Relaxed point defects in LaIn3B4O12 (R-3)

Each is one defect in a periodic cell, named by the atoms that it adds and removes. Nearby atoms may have rearranged, and its site needn't be the most stable one. Unless it was free, the lattice is the bulk crystal's, which may come from another functional.

One O vacancy (B28In21La7O83), relaxed in HSE06:
139
Lattice="9.8062 8.4924 0 -12.2577 4.2462 0 7.3546 1.4154 10.8383" pbc="T T T"
La -2.288 4.232 0.024
La 2.367 4.225 0.015
La -7.367 4.269 0.009
La -4.853 8.489 0.012
La -0.013 8.49 0.008
La 4.924 8.491 0.001
O -0.072 3.938 1.446
O -0.564 12.556 1.446
O -3.489 2.733 1.534
O 4.276 4.113 1.546
O -3.27 5.915 1.518
O -8.202 6.013 1.468
O 6.546 5.964 1.538
O -1.064 6.748 1.455
O -6.03 6.981 1.533
O -2.906 8.264 1.511
O 1.88 8.342 1.544
O 6.866 8.325 1.503
O -3.527 11.108 1.517
O 1.38 11.194 1.527
O -0.667 1.665 1.608
B -4.864 2.839 1.594
O -5.475 4.064 1.553
O 1.728 5.979 1.56
B -2.419 6.986 1.561
O 3.852 7.025 1.597
B -7.397 7.115 1.565
B 2.489 7.117 1.613
B 7.374 7.052 1.582
O -0.768 10.193 1.555
O 4.173 10.197 1.565
B 0.015 11.325 1.568
B 0.254 2.652 1.745
In 2.245 1.597 2.72
In 0.078 5.639 2.896
In -4.93 5.664 2.865
In 4.902 5.668 2.889
In -2.427 9.878 2.886
In 2.469 9.93 2.874
In 7.37 9.896 2.884
O -1.723 3.069 4.094
O -3.812 4.244 4.133
B -2.437 4.248 4.115
O 5.986 4.239 4.141
B -7.409 4.278 4.102
O -1.749 5.444 4.093
O 8.047 5.434 4.135
O -6.692 5.461 4.113
O -4.197 7.299 4.122
O 0.728 7.306 4.134
O 5.61 7.319 4.139
O 10.485 7.278 4.146
B -4.897 8.487 4.138
O -1.354 8.453 4.121
B 0.024 8.491 4.14
B 4.911 8.505 4.144
O 8.409 8.454 4.14
O 0.689 9.691 4.141
O 5.592 9.705 4.131
O 3.111 11.58 4.132
O 1.028 12.78 4.075
O 3.159 3.079 4.162
O 1.093 4.247 4.187
B 2.475 4.262 4.188
O 3.143 5.466 4.167
O 3.536 8.504 4.156
B 9.789 8.467 4.192
O 10.47 9.646 4.276
In 4.895 2.824 5.408
In -2.437 7.068 5.408
In 2.468 7.091 5.433
In 7.356 7.065 5.428
In 4.891 11.342 5.397
In 0.01 11.367 5.379
In 0.008 2.816 5.452
O 3.833 1.423 6.696
O 1.761 2.605 6.735
O -5.579 4.468 6.687
O -0.668 4.469 6.691
O 4.235 4.46 6.717
B -4.897 5.662 6.686
O -3.519 5.679 6.696
B 0.018 5.666 6.698
O 1.393 5.677 6.718
B 4.912 5.655 6.706
O 6.29 5.666 6.705
B 9.829 5.659 6.699
O 4.217 6.845 6.705
O 9.117 6.841 6.713
O -5.593 6.851 6.691
O -0.679 6.853 6.685
O -3.108 8.702 6.7
O 1.785 8.714 6.701
O 6.672 8.708 6.699
O 11.595 8.704 6.74
O -1.055 9.925 6.694
B 2.452 9.917 6.686
O 3.83 9.938 6.69
B 7.353 9.906 6.7
O 8.728 9.914 6.729
B 12.262 9.911 6.715
O 1.748 11.099 6.685
O 6.661 11.098 6.679
In -2.431 4.241 7.947
In 7.372 4.228 7.949
In 4.895 8.502 7.944
In 2.433 12.725 7.943
In 2.467 4.266 7.993
In 0.024 8.49 7.969
In 9.83 8.478 7.98
B 4.908 2.82 9.228
B 7.353 7.092 9.223
B 4.912 11.327 9.222
O 5.477 1.575 9.259
O 3.549 2.947 9.289
O 0.799 3.945 9.315
O 5.712 3.93 9.301
O -1.87 5.848 9.258
O 3.111 5.835 9.349
O 7.903 5.836 9.279
B 12.26 7.044 9.281
B -2.435 7.094 9.261
B 2.499 7.062 9.266
O 1.13 7.159 9.278
O 5.992 7.224 9.28
O -1.637 8.209 9.308
O 3.253 8.209 9.294
O 8.159 8.193 9.3
O 13.034 8.176 9.301
O 0.607 10.061 9.312
O 5.477 10.082 9.281
O 10.385 10.07 9.317
B 9.814 11.318 9.261
O 8.448 11.444 9.304
O 3.551 11.471 9.295
O 5.713 12.438 9.269
O 10.888 7.152 9.362
O -3.796 7.252 9.381
La 4.868 14.084 10.815
